Relaxed point defects in RhVO4 (Cmcm)

Each is one defect in a periodic cell, named by the atoms that it adds and removes. Nearby atoms may have rearranged, and its site needn't be the most stable one. Unless it was free, the lattice is the bulk crystal's, which may come from another functional.

Ge in place of one V atom (GeO64Rh16V15, charge -1), loosely relaxed in r2SCAN:
96
Lattice="11.11 0 0 5.555 -8.3636 -6.2034 5.555 8.3636 -6.2034" pbc="T T T"
V 13.876 -1.208 -10.858
V 19.455 -1.207 -10.857
O 15.363 -0.173 -10.856
O 17.967 -0.174 -10.855
O 9.804 -0.144 -10.857
O 12.416 -0.146 -10.856
O 13.877 -2.201 -9.514
O 19.449 -2.201 -9.513
O 16.664 1.972 -9.517
Rh 8.332 -4.177 -9.302
Rh 13.886 -4.176 -9.303
Rh 11.109 0.027 -9.301
Rh 16.664 -0.002 -9.304
O 11.112 2.009 -9.344
Rh 13.864 4.169 -9.313
O 11.108 -1.983 -9.098
O 16.665 -1.975 -9.093
O 8.33 2.2 -9.104
O 13.893 2.202 -9.103
O 7.03 -4.007 -7.759
O 9.631 -4.012 -7.752
O 12.589 -4.012 -7.751
O 15.189 -4.006 -7.76
V 11.11 -2.968 -7.759
O 9.802 0.161 -7.752
O 12.416 0.162 -7.752
O 15.36 0.175 -7.756
O 17.968 0.174 -7.755
V 8.34 1.219 -7.756
V 13.878 1.22 -7.756
O 7.034 4.353 -7.761
O 9.636 4.355 -7.751
O 12.586 4.359 -7.751
O 15.187 4.353 -7.756
V 11.11 5.397 -7.759
V 16.664 -2.967 -7.748
V 16.666 5.396 -7.75
O 8.341 -6.161 -6.406
O 13.888 -6.161 -6.406
O 11.116 -1.979 -6.407
O 16.667 -1.965 -6.413
O 8.338 2.217 -6.415
O 13.887 2.217 -6.415
O 11.113 6.391 -6.416
O 16.665 6.379 -6.409
Rh 16.665 -8.337 -6.211
O 5.562 -6.355 -6.17
Rh 8.309 -4.195 -6.196
Rh 13.913 -4.195 -6.195
Rh 11.111 -0.008 -6.205
Rh 16.665 0.002 -6.206
Rh 8.333 4.187 -6.207
Rh 13.887 4.187 -6.206
O 11.107 -6.394 -5.993
O 8.32 -2.22 -5.996
O 13.895 -2.22 -5.996
O 5.551 1.975 -5.997
O 11.107 1.965 -5.99
O 8.321 6.16 -5.996
O 13.892 6.16 -5.995
Ge 5.558 -5.495 -4.655
V 11.112 -5.397 -4.654
O 9.622 -4.37 -4.651
O 12.601 -4.369 -4.653
O 6.982 -4.322 -4.653
O 15.242 -4.324 -4.654
V 8.328 -1.228 -4.655
V 13.895 -1.228 -4.654
O 4.254 -0.17 -4.653
O 6.857 -0.172 -4.652
O 9.805 -0.185 -4.654
O 12.417 -0.186 -4.652
V 5.555 2.967 -4.655
V 11.11 2.963 -4.654
O 7.03 4.01 -4.654
O 9.635 4.011 -4.652
O 12.584 4.013 -4.652
O 15.189 4.01 -4.651
O 8.322 -2.218 -3.311
O 13.898 -2.219 -3.312
O 5.555 1.977 -3.31
O 11.109 1.968 -3.315
Rh 2.804 -4.195 -3.111
Rh 5.555 0.002 -3.101
Rh 11.11 -0.007 -3.103
O 5.557 -1.967 -2.893
O 11.113 -1.978 -2.899
O 2.776 2.215 -2.891
O 8.335 2.215 -2.891
O 4.251 0.175 -1.553
O 6.859 0.174 -1.551
O 9.802 0.162 -1.559
O 12.417 0.162 -1.557
V 2.768 1.219 -1.548
V 8.34 1.219 -1.548
Rh 5.555 -0.001 -0.002

Ge in place of one V atom (GeO64Rh16V15, atomic moments summing to 1 μB), loosely relaxed in r2SCAN:
96
Lattice="11.11 0 0 5.555 -8.3636 -6.2034 5.555 8.3636 -6.2034" pbc="T T T"
V 13.883 -1.208 -10.859
V 19.454 -1.206 -10.858
O 12.403 -0.152 -10.856
O 15.368 -0.179 -10.858
O 17.968 -0.175 -10.856
O 9.805 -0.132 -10.857
O 13.88 -2.203 -9.519
O 19.453 -2.201 -9.516
O 16.669 1.973 -9.518
Rh 8.335 -4.175 -9.304
Rh 13.888 -4.177 -9.304
Rh 11.113 0.03 -9.302
Rh 16.668 0.001 -9.305
O 11.126 1.996 -9.349
O 11.111 -1.974 -9.099
O 16.669 -1.97 -9.093
O 8.341 2.205 -9.103
O 13.893 2.203 -9.105
O 7.036 -4.003 -7.759
O 15.191 -4.004 -7.761
V 11.11 -2.963 -7.758
O 9.817 0.173 -7.756
O 12.42 0.16 -7.752
O 15.366 0.18 -7.756
O 17.968 0.184 -7.757
V 8.34 1.221 -7.756
V 13.884 1.222 -7.756
O 7.047 4.37 -7.767
O 9.638 4.358 -7.752
O 12.592 4.362 -7.753
O 15.183 4.361 -7.76
V 11.114 5.401 -7.759
V 16.665 5.401 -7.75
O 9.625 -3.999 -7.749
O 12.603 -3.991 -7.749
V 16.668 -2.963 -7.749
O 8.341 -6.16 -6.404
O 13.898 -6.156 -6.407
O 11.116 -1.974 -6.409
O 16.67 -1.962 -6.415
O 8.341 2.22 -6.418
O 13.888 2.221 -6.417
O 11.116 6.396 -6.417
O 16.667 6.385 -6.407
Rh 16.668 -8.335 -6.21
O 5.576 -6.366 -6.169
Rh 8.312 -4.194 -6.196
Rh 13.915 -4.192 -6.199
Rh 5.558 0.005 -6.205
Rh 11.113 -0.006 -6.206
Rh 8.334 4.187 -6.209
Rh 13.891 4.189 -6.205
O 11.112 -6.392 -5.994
O 8.324 -2.22 -5.996
O 13.897 -2.22 -5.995
O 5.555 1.976 -5.997
O 11.111 1.964 -5.99
O 8.324 6.159 -5.994
O 13.896 6.161 -5.994
Ge 5.559 -5.494 -4.658
V 11.115 -5.397 -4.655
O 9.62 -4.371 -4.652
O 12.607 -4.368 -4.654
O 6.992 -4.337 -4.655
O 15.231 -4.343 -4.655
V 8.33 -1.227 -4.655
V 13.898 -1.226 -4.655
O 4.259 -0.171 -4.654
O 6.859 -0.172 -4.653
O 9.808 -0.183 -4.654
O 12.411 -0.191 -4.653
V 5.557 2.967 -4.655
V 11.114 2.964 -4.654
O 7.034 4.011 -4.655
O 9.627 4 -4.652
O 12.591 4.01 -4.653
O 15.189 4.009 -4.651
O 8.325 -2.217 -3.312
O 13.9 -2.218 -3.313
O 5.558 1.978 -3.31
O 11.113 1.967 -3.316
Rh 2.805 -4.192 -3.11
Rh 8.312 -4.193 -3.111
Rh 5.559 0.005 -3.102
Rh 11.113 -0.005 -3.103
O 5.559 -1.964 -2.893
O 11.113 -1.973 -2.895
O 2.779 2.218 -2.89
O 8.337 2.218 -2.89
O 4.256 0.18 -1.554
O 6.859 0.183 -1.551
O 9.817 0.174 -1.556
O 12.421 0.16 -1.557
V 2.774 1.221 -1.549
V 8.341 1.222 -1.549
Rh 5.558 0.002 -0.002
